Relaxed structures: R-3 ZnTiO3(10-14) on I-42d CuGaS2(110)

2 cells of ZnTiO3(10-14) on 2 of CuGaS2(110), with [20-2-1] along [1-10]; the film is strained by +3.2% and +0.7% in the plane and −1.6% along its normal. The learned potential PET-MAD placed the film on the substrate, for up to three pairs of terminations. DFT then relaxed up to 6 Å on each side of the interface, with the rest of the substrate held and the rest of the film rigid, and the same atoms of each slab alone.

The interface (24 Cu, 24 Ga, 84 O, 48 S, 28 Ti and 28 Zn atoms), relaxed in r2SCAN+rVV10:
236
Lattice="4.3727 6.0972 0 -8.5019 6.0972 0 0 0 53.76" pbc="T T F"
S -3.189 2.337 6.507
S -5.254 8.434 6.507
S -7.486 5.406 6.832
S -1.048 5.406 6.832
Cu -1.369 3.237 7.361
Ga -5.573 6.471 7.352
Ga 0.864 6.471 7.352
Cu -3.434 9.334 7.361
Cu -6.149 8.968 8.529
Cu 0.289 8.968 8.529
S 0.088 2.283 8.739
S -4.242 5.25 8.707
S 2.195 5.25 8.707
Ga -2.126 6.092 8.704
Ga 4.312 6.092 8.704
S -1.976 8.38 8.739
S -3.174 2.287 10.573
Ga -1.013 3.061 10.583
S -7.455 5.346 10.591
S -1.018 5.346 10.591
Cu -5.294 6.093 10.569
Cu 1.143 6.093 10.569
S -5.239 8.384 10.573
Ga -3.078 9.158 10.583
Cu 0 0 12.459
S 0.029 2.285 12.461
Ga -4.251 3.049 12.459
Ga 2.186 3.049 12.459
S -4.22 5.337 12.458
S 2.218 5.337 12.458
Cu -2.065 6.097 12.459
S -2.035 8.382 12.461
S -3.187 2.288 14.337
Cu -1.032 3.049 14.335
S -1.003 5.334 14.333
Ga -5.283 6.097 14.335
Ga 1.154 6.097 14.335
S -5.252 8.385 14.337
Cu -3.097 9.146 14.335
S -3.067 11.431 14.333
Ga 0 0 16.211
S 0.031 2.288 16.209
Cu -4.251 3.049 16.211
Cu 2.186 3.049 16.211
S -4.221 5.334 16.213
S 2.216 5.334 16.213
Ga -2.065 6.097 16.211
S -2.033 8.385 16.209
Ga -1.032 3.049 18.087
S -7.438 5.337 18.088
S -1.001 5.337 18.088
Cu -5.283 6.097 18.087
Cu 1.154 6.097 18.087
S -5.254 8.382 18.085
S 1.183 8.382 18.085
Ga -3.097 9.146 18.087
Cu 0 0 19.962
S 0.029 2.285 19.964
Ga -4.251 3.049 19.962
Ga 2.186 3.049 19.962
S -4.22 5.337 19.961
S 2.218 5.337 19.961
Cu -2.065 6.097 19.962
S -2.035 8.382 19.964
S -3.187 2.288 21.84
Cu -1.032 3.049 21.838
S -1.003 5.334 21.837
Ga -5.283 6.097 21.838
Ga 1.154 6.097 21.838
S -5.252 8.385 21.84
Cu -3.097 9.146 21.838
S -3.067 11.431 21.837
Ga 0.007 0.03 23.703
S -0.006 2.309 23.734
Cu 2.141 3.057 23.682
S -4.219 5.332 23.732
S 2.224 5.338 23.705
Ga -2.067 6.082 23.713
S -2.002 8.371 23.668
Cu -4.225 3.045 23.754
S -7.364 5.347 25.535
Cu 1.092 6.192 25.471
S -5.271 8.374 25.529
Ga -3.155 9.182 25.459
S -0.991 5.328 25.584
S -3.206 2.335 25.691
Ga -1.043 3.046 25.654
Cu -5.201 6.108 25.659
Cu 4.129 6.176 27.041
Ga 2.225 3.272 27.305
Cu -2.23 6.097 27.266
S -2.151 8.417 27.306
S 2.069 5.494 27.418
S 0.142 2.239 27.48
Ga -0.047 9.222 27.484
S -4.317 5.337 27.669
O -5.205 9.293 28.849
O -0.991 6.242 28.968
O 0.086 8.781 29.341
O -4.21 12.07 29.654
O 0.852 3.912 29.806
Ti 2.729 5.037 29.823
Zn -3.673 5.09 29.949
O -3.38 7.051 29.863
Ti -1.603 7.839 29.887
Zn 0.535 1.933 29.988
Ti -0.28 5.214 30.298
Ti -4.546 8.399 30.321
Zn -2.698 2.194 30.398
Zn -6.895 5.227 30.367
O 1.5 6.301 30.515
O -2.746 9.37 30.476
O -1.967 4.216 30.58
O -6.168 7.296 30.58
O -5.303 10.037 31.331
O -1.068 7.014 31.416
O -0.802 2.015 31.493
O -5.016 5.043 31.453
O -3.37 2.696 32.302
O 0.027 4.709 32.29
O -7.591 5.763 32.325
O -4.218 7.778 32.304
Ti -1.551 3.742 32.549
Ti -5.795 6.813 32.534
Zn -3.561 9.882 32.646
Zn 0.687 6.807 32.667
Zn 1.861 3.982 32.845
Zn -2.424 7.033 32.91
Ti -0.289 0.978 32.975
Ti -4.553 4.037 32.966
O -2.73 5.047 33.233
O -6.976 8.111 33.225
O 2.503 6.1 33.264
O -1.755 9.169 33.273
O -1.053 2.644 33.99
O -5.298 5.699 33.975
O -0.569 6.866 34.209
O -4.812 9.915 34.204
O 0.146 0.364 34.905
O -4.105 3.412 34.905
O 1.121 4.487 34.92
O -3.13 7.535 34.92
Ti 2.93 5.491 35.205
Ti -1.321 8.54 35.205
Zn 0.813 2.501 35.285
Zn -3.438 5.55 35.285
Zn -2.308 2.684 35.568
Zn -6.559 5.733 35.568
Ti -0.052 5.791 35.651
Ti -4.303 8.84 35.651
O 1.757 6.795 35.937
O -2.494 9.844 35.937
O -1.641 4.821 35.952
O -5.892 7.87 35.952
O -0.836 7.47 36.671
O -5.087 10.519 36.671
O -0.436 2.511 36.857
O -4.687 5.56 36.857
O -3.03 3.188 37.593
O 0.368 5.162 37.579
O -7.28 6.236 37.593
O -3.882 8.21 37.579
Ti -1.22 4.192 37.878
Ti -5.471 7.24 37.878
Zn 1.035 7.299 37.958
Zn -3.216 10.348 37.958
Zn 2.165 4.433 38.242
Zn -2.086 7.482 38.242
Ti 0.049 1.443 38.324
Ti -4.202 4.492 38.324
O -2.393 5.496 38.611
O 2.832 6.57 38.626
O -6.644 8.544 38.611
O -1.419 9.619 38.626
O -0.735 3.123 39.344
O -4.986 6.171 39.344
O -0.214 7.309 39.53
O -4.465 10.357 39.53
O 0.469 0.814 40.252
O -3.782 3.862 40.252
O 1.444 4.937 40.267
O -2.807 7.986 40.267
Zn 1.136 2.951 40.631
Ti 3.253 5.941 40.551
Zn -3.115 6 40.631
Ti -0.998 8.99 40.551
Zn -1.986 3.134 40.915
Zn -6.237 6.183 40.915
Ti 0.271 6.241 40.997
Ti -3.98 9.29 40.997
O -1.318 5.271 41.299
O 2.08 7.245 41.284
O -5.569 8.32 41.299
O -2.171 10.294 41.284
O -0.513 7.92 42.018
O -4.764 10.969 42.018
O -0.143 2.974 42.206
O -4.394 6.023 42.206
O 0.693 5.623 42.931
O -3.558 8.672 42.931
O -2.721 3.643 42.988
O -6.972 6.692 42.988
Ti -0.897 4.665 43.217
Ti -5.148 7.713 43.217
Zn 1.339 7.766 43.317
Zn -2.912 10.814 43.317
Zn 2.505 4.957 43.568
Zn -1.746 8.006 43.568
Ti 0.331 1.892 43.688
Ti -3.92 4.941 43.688
O -2.077 5.993 43.876
O -6.328 9.042 43.876
O -1.251 0.944 43.973
O -5.502 3.992 43.973
O -0.377 3.619 44.696
O -4.628 6.668 44.696
O -0.003 7.786 44.809
O -4.254 10.835 44.809
O 0.739 1.421 45.65
O -3.512 4.47 45.65
Zn 1.6 3.477 45.795
O 1.701 5.464 45.804
Zn -2.651 6.526 45.795
O -2.55 8.513 45.804
Ti 3.442 6.484 46.018
Ti -0.809 9.532 46.018
Zn -1.773 3.676 46.111
Zn -6.024 6.725 46.111
Ti 0.391 6.867 46.335
Ti -3.86 9.916 46.335
O -1.986 1.76 46.61
O -6.237 4.808 46.61
O -1.031 5.708 46.588
O -5.282 8.757 46.588
O -0.202 8.382 47.281
O -4.453 11.431 47.281

The strained slab of R-3 ZnTiO3(10-14) alone (84 O, 28 Ti and 28 Zn atoms), relaxed in r2SCAN+rVV10:
140
Lattice="4.3727 6.0972 0 -8.5019 6.0972 0 0 0 32" pbc="T T F"
O -0.886 6.418 6.823
O -5.137 9.467 6.823
O 0.785 3.886 7.494
O 4.213 6.036 7.524
O -3.466 6.934 7.494
O -0.037 9.085 7.524
Ti 2.788 4.884 7.767
Ti -1.463 7.933 7.767
Zn 0.573 1.977 7.981
Zn -3.678 5.025 7.981
Ti -0.259 5.269 8.078
Ti -4.51 8.317 8.078
Zn -2.781 2.175 8.305
Zn -7.033 5.223 8.305
O 1.467 6.285 8.299
O -2.784 9.333 8.298
O -1.937 4.236 8.453
O -6.188 7.285 8.453
O -1.076 7.017 9.296
O -5.327 10.065 9.296
O -0.823 2.031 9.397
O -5.074 5.08 9.397
O 0.055 4.717 10.12
O -4.196 7.766 10.12
O -3.364 2.709 10.231
O -7.615 5.758 10.231
Ti -1.532 3.767 10.41
Ti -5.783 6.815 10.409
Zn 0.658 6.799 10.544
Zn -3.593 9.848 10.544
Zn 1.827 3.99 10.786
Zn -2.423 7.038 10.786
Ti -0.304 0.993 10.88
Ti -4.555 4.041 10.88
O -2.729 5.06 11.11
O -6.98 8.108 11.11
O 2.481 6.131 11.168
O -1.77 9.18 11.168
O -1.046 2.68 11.884
O -5.297 5.729 11.884
O -0.586 6.878 12.104
O -4.837 9.927 12.104
O 0.127 0.384 12.802
O -4.125 3.433 12.802
O 1.101 4.507 12.816
O -3.15 7.555 12.816
Ti 2.911 5.511 13.101
Ti -1.34 8.56 13.101
Zn 0.793 2.521 13.181
Zn -3.458 5.57 13.181
Zn -2.328 2.704 13.464
Zn -6.579 5.753 13.464
Ti -0.071 5.811 13.547
Ti -4.322 8.86 13.547
O -1.661 4.841 13.848
O 1.738 6.815 13.833
O -5.912 7.89 13.848
O -2.513 9.864 13.833
O -0.856 7.49 14.567
O -5.107 10.539 14.567
O -0.456 2.531 14.753
O -4.707 5.58 14.753
O -3.049 3.208 15.489
O 0.349 5.182 15.475
O -7.3 6.256 15.489
O -3.902 8.23 15.475
Ti -1.24 4.212 15.774
Ti -5.491 7.26 15.774
Zn 1.015 7.319 15.854
Zn -3.236 10.368 15.854
Zn 2.145 4.454 16.138
Zn -2.106 7.502 16.138
Ti 0.029 1.463 16.22
Ti -4.222 4.512 16.22
O -2.413 5.516 16.506
O 2.812 6.59 16.521
O -6.664 8.565 16.506
O -1.439 9.639 16.521
O -0.755 3.143 17.24
O -5.006 6.191 17.24
O -0.234 7.329 17.426
O -4.485 10.377 17.426
O 0.449 0.834 18.148
O -3.802 3.883 18.148
O 1.424 4.957 18.162
O -2.827 8.005 18.162
Ti 3.233 5.961 18.447
Ti -1.018 9.01 18.447
Zn 1.116 2.971 18.527
Zn -3.135 6.02 18.527
Zn -2.005 3.154 18.811
Zn -6.256 6.203 18.811
Ti 0.251 6.261 18.893
Ti -3.999 9.31 18.893
O -1.338 5.291 19.195
O 2.06 7.265 19.18
O -5.589 8.34 19.195
O -2.191 10.314 19.18
O -0.533 7.94 19.914
O -4.784 10.989 19.914
O -0.163 2.994 20.102
O -4.414 6.043 20.102
O 0.673 5.643 20.828
O -3.578 8.692 20.828
O -2.741 3.663 20.884
O -6.992 6.712 20.884
Ti -0.917 4.685 21.113
Ti -5.168 7.733 21.113
Zn 1.319 7.786 21.213
Zn -2.932 10.834 21.213
Zn 2.485 4.977 21.464
Zn -1.766 8.026 21.464
Ti 0.312 1.912 21.584
Ti -3.939 4.961 21.584
O -2.097 6.013 21.772
O -6.348 9.062 21.772
O -1.271 0.964 21.869
O -5.522 4.012 21.869
O -0.397 3.639 22.592
O -4.648 6.688 22.592
O -0.023 7.806 22.705
O -4.274 10.855 22.705
O 0.719 1.441 23.546
O -3.531 4.49 23.546
Zn 1.58 3.497 23.691
O 1.681 5.484 23.7
Zn -2.671 6.546 23.691
O -2.57 8.533 23.7
Ti 3.422 6.504 23.914
Ti -0.829 9.552 23.914
Zn -1.792 3.696 24.008
Zn -6.043 6.745 24.008
Ti 0.371 6.887 24.231
Ti -3.88 9.936 24.231
O -2.006 1.78 24.506
O -6.257 4.828 24.506
O -1.051 5.728 24.484
O -5.302 8.777 24.484
O -0.222 8.402 25.177
O -4.473 11.45 25.177
